Relaxed structures: amorphous Co58Fe26Nb10Ta6

A learned potential made each cell by melting and quenching, and DFT then relaxed it at 0 K.

A cell of the glass, with its volume free (Co58Fe26Nb10Ta6), relaxed in r2SCAN:
100
Lattice="10.7091 0 0 0 10.7091 0 0 0 10.7091" pbc="T T T"
Co 2.008 6.452 0.029
Ta 8.229 8.596 0.094
Fe 4.991 1.583 0.15
Fe 6.88 5.111 0.229
Co 5.673 9.562 0.168
Co 7.434 0.36 0.405
Co 0.324 4.857 0.447
Fe 0.032 8.192 0.644
Co 8.901 6.211 0.847
Co 7.233 2.854 0.885
Co 3.537 10.349 0.854
Co 4.308 6.413 1.011
Fe 9.426 1.801 1.098
Co 4.941 4.084 1.237
Co 2.346 8.36 1.368
Co 1.018 2.87 1.618
Fe 6.577 7.141 1.619
Nb 1.045 0.346 1.671
Fe 3.37 2.055 1.91
Co 2.571 4.911 1.861
Co 9.421 10.076 1.978
Co 0.496 6.368 2.151
Co 5.386 0.407 2.277
Nb 9.452 4.211 2.304
Co 7.072 9.444 2.286
Nb 4.582 8.52 2.549
Co 7.802 1.096 2.641
Co 7.024 4.998 2.641
Co 5.811 2.638 2.773
Nb 9.076 7.475 2.93
Co 0.723 8.864 2.952
Co 3.012 10.445 3.233
Fe 4.997 5.852 3.441
Co 10.185 1.881 3.466
Co 3.758 3.766 3.564
Ta 2.487 6.777 3.572
Co 1.953 1.834 3.787
Co 7.914 3.015 3.93
Ta 1.256 4.162 3.956
Fe 6.731 7.645 3.999
Co 4.356 1.42 4.327
Co 5.609 9.835 4.419
Nb 8.412 9.95 4.406
Fe 0.307 10.617 4.532
Co 8.215 5.319 4.619
Co 6.637 1.277 4.745
Co 10.454 5.993 4.777
Co 5.683 3.767 4.923
Co 2.542 8.914 4.867
Fe 0.161 8.232 5.055
Fe 9.792 3.675 5.219
Fe 4.498 7.744 5.308
Fe 2.383 0.338 5.629
Fe 3.788 5.347 5.603
Co 8.624 7.459 5.649
Co 9.232 1.316 5.822
Fe 0.732 2.092 5.901
Nb 3.17 2.89 6.082
Ta 6.448 6.05 6.07
Fe 2.068 6.88 6.19
Fe 6.695 8.732 6.306
Co 1.025 4.667 6.508
Nb 7.592 3.188 6.646
Nb 4.679 10.645 6.606
Co 5.494 2.126 6.739
Co 9.359 9.52 6.743
Fe 7.344 0.346 6.812
Co 1.081 9.338 6.963
Co 10.574 7.219 7.189
Ta 9.146 5.3 7.296
Fe 5.088 4.316 7.441
Fe 3.269 8.868 7.529
Co 10.057 2.992 7.705
Fe 4.686 6.947 7.772
Co 2.3 0.667 7.88
Fe 10.588 0.568 7.974
Co 2.921 5.031 8.008
Fe 7.991 7.629 8.12
Co 1.656 2.842 8.191
Co 5.874 9.082 8.515
Co 4.014 2.3 8.636
Co 6.962 5.441 8.576
Fe 1.838 7.19 8.562
Co 8.091 10.026 8.76
Co 6.109 0.861 8.859
Co 0.632 4.92 8.862
Co 10.189 8.815 8.862
Nb 8.459 1.825 9.214
Co 4.059 10.53 9.247
Fe 6.158 3.285 9.446
Co 9.883 6.607 9.538
Co 4.664 5.333 9.625
Nb 1.674 9.571 9.739
Co 8.974 4.23 9.879
Co 6.166 7.237 9.97
Co 3.872 8.09 10.006
Fe 0.223 2.556 10.054
Co 2.325 1.35 10.271
Co 9.963 10.664 10.34
Ta 2.793 3.8 10.385

A cell of the glass, with its volume free (Co58Fe26Nb10Ta6), relaxed in r2SCAN:
100
Lattice="10.7068 0 0 0 10.7068 0 0 0 10.7068" pbc="T T T"
Co 10.321 7.461 0.014
Co 8.119 4.88 0.299
Co 4.662 3.499 0.362
Nb 0.771 10 0.451
Fe 10.511 5.044 0.599
Nb 0.686 2.114 0.681
Co 2.188 4.197 0.893
Co 2.951 0.895 1.039
Co 8.905 9.357 1.008
Co 3.909 5.739 1.15
Nb 1.903 7.266 1.179
Co 4.965 10.23 1.427
Co 9.071 2.826 1.545
Nb 6.324 6.008 1.596
Fe 6.84 8.679 1.697
Co 5.022 1.736 1.787
Co 8.701 7.076 1.833
Fe 4.48 7.965 2.007
Co 6.775 3.417 2.103
Co 7.227 0.808 2.152
Fe 9.543 0.494 2.328
Fe 2.695 9.465 2.41
Fe 0.472 3.961 2.626
Co 4.566 4.035 2.636
Co 8.673 4.834 2.669
Co 1.207 0.463 2.788
Co 0.148 6.197 2.787
Nb 10.648 8.668 2.929
Fe 2.724 2.547 3.013
Co 2.438 5.144 3.197
Fe 8.176 9.254 3.568
Fe 5.805 10.094 3.605
Co 10.518 2.155 3.668
Fe 4.455 6.304 3.677
Co 2.391 7.476 3.74
Co 3.592 0.411 3.762
Fe 8.165 2.549 3.921
Fe 6.567 7.517 3.885
Co 5.629 2.092 3.964
Co 8.852 6.703 4.227
Ta 6.572 4.772 4.335
Co 9.801 4.462 4.646
Co 10.045 10.65 4.644
Co 1.569 9.489 4.669
Co 4.098 8.853 4.831
Co 4.186 4.108 4.904
Fe 7.579 0.475 4.996
Fe 1.423 1.136 5.048
Fe 0.618 6.605 5.107
Nb 1.395 3.784 5.27
Fe 3.564 2.043 5.515
Fe 2.987 5.891 5.641
Co 5.225 0.248 5.812
Ta 9.546 8.488 5.83
Co 5.02 7.03 5.933
Ta 9.696 1.907 6.118
Co 7.37 6.438 6.128
Co 8.114 4.038 6.164
Ta 6.655 8.971 6.192
Co 2.955 10.556 6.324
Nb 6.155 2.587 6.406
Co 2.231 8.03 6.461
Co 9.642 5.908 6.615
Co 5.475 5.008 7.095
Nb 0.64 10.19 7.131
Co 8.51 10.642 7.243
Co 1.619 2.141 7.346
Fe 3.413 3.774 7.338
Fe 1.388 5.39 7.461
Fe 10.145 3.837 7.589
Co 4.043 1.344 7.778
Co 0.232 7.499 7.846
Co 3.523 6.557 7.893
Co 8.419 7.508 7.972
Ta 4.264 9.243 8.046
Co 6.323 0.66 8.125
Co 8.15 2.202 8.149
Fe 5.964 7.102 8.221
Nb 7.636 4.804 8.446
Co 6.942 9.229 8.691
Co 10.474 1.362 8.778
Co 5.328 3.133 8.802
Fe 2.2 0.363 9.079
Co 9.91 5.732 9.111
Co 1.793 8.511 9.181
Ta 9.535 9.416 9.195
Fe 1.128 3.734 9.313
Co 3.407 4.799 9.478
Co 3.038 2.426 9.738
Co 1.539 6.19 9.66
Co 9.497 3.286 9.886
Co 5.646 5.46 9.883
Co 4.827 0.819 10.041
Co 3.817 7.186 10.048
Fe 7.797 7.233 10.247
Co 5.659 8.408 10.427
Nb 7.063 2.493 10.525
Fe 7.003 10.475 10.627
Co 9.122 0.903 10.661
Fe 3.379 9.414 10.659

A cell of the glass, with its volume free (Co58Fe26Nb10Ta6), relaxed in r2SCAN:
100
Lattice="10.7212 0 0 0 10.7212 0 0 0 10.7212" pbc="T T T"
Co 9.391 8.001 0.009
Ta 3.451 1.356 0.266
Nb 5.889 2.683 0.597
Co 5.405 7.742 0.645
Fe 5.362 10.354 0.57
Co 1.302 0.272 0.78
Fe 5.692 5.256 0.822
Fe 10.061 5.874 0.886
Co 1.587 3.771 1.059
Co 7.674 6.408 1.057
Co 7.334 8.933 1.071
Ta 10.053 1.709 1.26
Fe 8.182 3.757 1.372
Fe 1.776 6.055 1.483
Co 9.54 9.978 1.625
Ta 0.907 8.522 1.806
Nb 7.365 0.853 1.952
Co 3.632 8.234 2.211
Fe 3.974 3.515 2.316
Co 10.418 4.04 2.347
Co 4.026 5.931 2.326
Co 2.061 2.029 2.354
Fe 9.047 7.687 2.4
Co 3.099 10.449 2.373
Co 4.778 1.341 2.789
Co 5.542 9.661 2.894
Co 0.739 0.18 3.039
Ta 6.304 7.209 3.002
Fe 6.348 3.607 3.09
Fe 8.252 5.384 3.168
Co 0.005 6.339 3.204
Fe 7.879 9.412 3.522
Fe 8.589 2.786 3.592
Co 9.285 0.583 3.834
Nb 1.952 4.427 3.783
Fe 2.241 7.049 3.833
Co 0.206 2.371 3.976
Co 10.307 9.007 3.975
Co 2.134 9.404 4.32
Fe 4.57 5.134 4.484
Co 4.346 7.706 4.597
Nb 2.546 1.452 4.661
Fe 9.938 4.577 4.658
Fe 4.984 2.714 4.829
Co 4.41 10.391 4.805
Nb 6.834 0.945 4.933
Nb 8.788 7.113 5.14
Co 6.341 8.875 5.219
Co 7.293 3.99 5.316
Co 6.458 6.279 5.291
Co 0.354 0.271 5.384
Co 0.624 6.455 5.449
Co 1.073 4.035 6.08
Co 2.904 5.67 6.073
Co 0.394 8.715 6.146
Nb 8.683 9.914 6.124
Nb 9.612 2.28 6.193
Co 2.552 7.949 6.22
Co 3.253 3.306 6.268
Co 2.351 10.41 6.607
Fe 4.409 1.119 6.729
Co 5.213 4.471 6.791
Co 9.735 5.256 6.838
Co 4.467 9.145 6.832
Co 4.845 6.847 6.878
Co 6.519 2.489 7.125
Co 1.518 1.924 7.236
Co 6.995 8.116 7.332
Co 6.3 10.468 7.275
Nb 7.454 5.662 7.572
Co 1.061 6.335 7.727
Co 10.564 10.632 7.705
Co 8.188 1.072 7.833
Ta 9.552 7.989 8.068
Co 0.299 3.867 8.208
Fe 1.511 8.96 8.249
Co 8.632 3.497 8.261
Co 3.286 4.909 8.347
Fe 3.156 7.33 8.493
Fe 3.789 2.497 8.577
Co 3.962 10.519 8.724
Fe 5.819 3.773 9.019
Co 1.789 0.491 9.055
Co 10.187 1.648 9.143
Fe 5.473 8.728 9.126
Co 5.908 1.078 9.225
Co 9.773 5.811 9.196
Fe 5.336 6.1 9.158
Fe 1.57 2.735 9.726
Co 7.389 7.381 9.678
Nb 8.063 10.288 9.797
Co 1.39 5.238 9.87
Fe 7.744 4.821 10.048
Fe 0.002 9.835 10.043
Co 8.014 2.196 10.112
Co 0.924 7.477 10.059
Co 10.065 3.714 10.429
Fe 3.644 4.178 10.602
Ta 2.915 9.148 10.588
Co 3.475 6.574 10.666

A cell of the glass, with its volume free (Co58Fe26Nb10Ta6), relaxed in r2SCAN:
100
Lattice="10.7188 0 0 0 10.7188 0 0 0 10.7188" pbc="T T T"
Co 1.755 9.996 0.128
Nb 2.023 7.446 0.223
Co 7.781 1.402 0.258
Co 8.226 5.381 0.353
Nb 9.888 10.371 0.388
Nb 5.526 8.229 0.535
Co 4.261 3.792 0.713
Co 3.458 1.15 0.807
Co 9.769 7.655 0.909
Co 7.797 9.496 0.892
Co 5.744 0.015 0.971
Co 1.663 2.885 1.157
Co 10.475 4.592 1.221
Co 4.255 6.223 1.201
Co 10.097 1.9 1.548
Fe 5.801 2.315 1.624
Fe 2.261 4.983 1.794
Co 7.397 7.305 1.764
Co 3.529 9.565 1.788
Co 8.292 3.331 1.974
Co 1.532 0.664 2.148
Ta 6.349 5.014 2.15
Fe 0.956 9.051 2.246
Co 0.547 6.553 2.367
Co 8.973 5.799 2.493
Co 2.854 7.339 2.613
Ta 7.807 0.782 2.678
Co 6.578 9.346 3.05
Fe 4.886 0.482 3.108
Nb 9.195 8.694 3.078
Nb 3.267 2.564 3.193
Ta 0.299 3.405 3.34
Fe 5.349 7.325 3.254
Co 10.31 0.512 3.434
Fe 4.167 4.945 3.591
Co 6.291 2.95 3.821
Fe 8.278 4.339 4.167
Co 1.849 5.331 4.174
Ta 2.619 9.906 4.206
Co 10.139 5.9 4.401
Fe 7.568 7.069 4.369
Fe 1.128 7.662 4.442
Co 3.589 7.124 4.71
Co 5.009 9.373 4.737
Fe 8.94 2.074 4.815
Co 1.28 1.487 4.863
Co 6.402 0.88 4.981
Co 5.996 5.5 5.04
Co 0.191 9.703 5.003
Co 8.456 10.174 5.02
Co 3.898 1.024 5.295
Co 4.681 3.25 5.538
Co 2.327 3.492 5.565
Co 9.607 7.785 5.617
Co 10.665 3.801 5.789
Fe 8.807 5.439 6.337
Fe 0.879 6.036 6.313
Co 5.321 7.657 6.256
Co 10.239 0.771 6.4
Ta 6.978 3.49 6.36
Co 6.676 9.649 6.498
Ta 3.775 5.501 6.557
Fe 2.77 8.059 6.589
Fe 1.856 10.716 6.723
Co 7.703 7.57 6.847
Co 7.901 0.901 6.873
Co 0.565 8.622 7.043
Fe 5.622 1.424 7.235
Fe 3.304 2.089 7.319
Co 9.197 2.862 7.35
Nb 4.32 10.004 7.322
Co 6.235 5.942 7.618
Fe 9.078 9.464 7.671
Fe 2.042 4.216 7.864
Co 9.794 6.94 7.877
Fe 0.775 2.187 7.963
Co 10.481 4.656 8.082
Nb 5.057 3.907 8.524
Fe 1.57 6.609 8.519
Co 6.022 8.261 8.542
Co 4.032 7.27 8.627
Co 0.436 10.472 8.638
Co 7.258 2.333 8.748
Fe 7.976 4.838 8.698
Co 2.281 8.958 8.711
Co 9.266 0.961 8.86
Fe 2.696 0.617 9.074
Nb 6.956 10.411 9.282
Co 0.031 8.4 9.515
Co 2.907 2.825 9.703
Nb 8.068 7.635 9.718
Fe 5.118 1.607 9.884
Fe 3.358 5.384 9.875
Fe 10.233 5.997 10.001
Fe 4.144 9.755 10.009
Nb 9.498 3.153 10.086
Co 1.23 4.399 10.067
Co 5.879 5.879 10.125
Co 0.857 1.507 10.265
Co 6.723 3.601 10.612
